Relaxed crystal structures

NiSiP2 (P-1), relaxed in PBE:
{"group": "P-1", "cell": {"a": 6.789, "b": 6.812, "c": 6.825, "alpha": 109.61, "beta": 108.87, "gamma": 109.9}, "sites": [["Ni", "1h", 0.5, 0.5, 0.5], ["Ni", "1d", 0.5, 0, 0], ["Ni", "1c", 0, 0.5, 0], ["Ni", "1b", 0, 0, 0.5], ["Si", "2i", 0.499, 0.1474, 0.3554], ["P", "2i", 0.2013, 0.8478, 0.3462], ["Si", "2i", 0.3552, 0.4991, 0.1496], ["P", "2i", 0.3494, 0.1988, 0.8526], ["P", "2i", 0.1522, 0.3556, 0.496], ["P", "2i", 0.8533, 0.3491, 0.2035]]}

NiSi3P4 (C2), relaxed in PBE:
{"group": "C2", "cell": {"a": 11.663, "b": 5.214, "c": 10.434, "beta": 116.46}, "sites": [["Ni", "4c", 0.128, 0, 0.1921], ["Si", "4c", 0.873, -0.0081, 0.3064], ["Si", "4c", 0.3767, -0.0196, 0.0573], ["Si", "4c", 0.6272, 0.0228, 0.4351], ["P", "2a", 0, 0.2232, 0], ["P", "2b", 0, 0.2557, 0.5], ["P", "4c", 0.2426, 0.2487, 0.3667], ["P", "4c", 0.0015, 0.756, 0.2402], ["P", "4c", 0.2446, 0.7566, 0.1262]]}

Ni2Si7P7 (C2), relaxed in PBE:
{"group": "C2", "cell": {"a": 11.722, "b": 5.298, "c": 10.439, "beta": 117.37}, "sites": [["Ni", "4c", 0.1238, 0, 0.1843], ["Si", "4c", 0.8731, -0.0065, 0.3054], ["Si", "4c", 0.3778, -0.0126, 0.0618], ["Si", "4c", 0.6291, 0.0201, 0.439], ["P", "2a", 0, 0.2402, 0], ["Si", "2b", 0, 0.2568, 0.5], ["P", "4c", 0.239, 0.2533, 0.3609], ["P", "4c", 0.0032, 0.7604, 0.2428], ["P", "4c", 0.2438, 0.7578, 0.1236]]}

HfTiNi2Si2 (Pmn21), relaxed in PBE:
{"group": "Pmn2_1", "cell": {"a": 3.733, "b": 6.302, "c": 7.142}, "sites": [["Hf", "2a", 0, 0.7669, 0.683], ["Ti", "2a", 0, 0.2732, 0.8183], ["Ni", "2a", 0, 0.8951, 0.0604], ["Ni", "2a", 0, 0.3866, 0.4398], ["Si", "2a", 0, 0.5285, 0.1177], ["Si", "2a", 0, 0.0107, 0.3783]]}

HfTiNi2Si2 (P21/m), relaxed in PBE:
{"group": "P2_1/m", "cell": {"a": 6.295, "b": 3.733, "c": 7.141, "beta": 89.34}, "sites": [["Hf", "2e", 0.0216, 0.25, 0.685], ["Ti", "2e", 0.5196, 0.25, 0.8192], ["Ni", "2e", 0.1419, 0.25, 0.0602], ["Ni", "2e", 0.6405, 0.25, 0.4391], ["Si", "2e", 0.7584, 0.25, 0.1142], ["Si", "2e", 0.2787, 0.25, 0.3758]]}
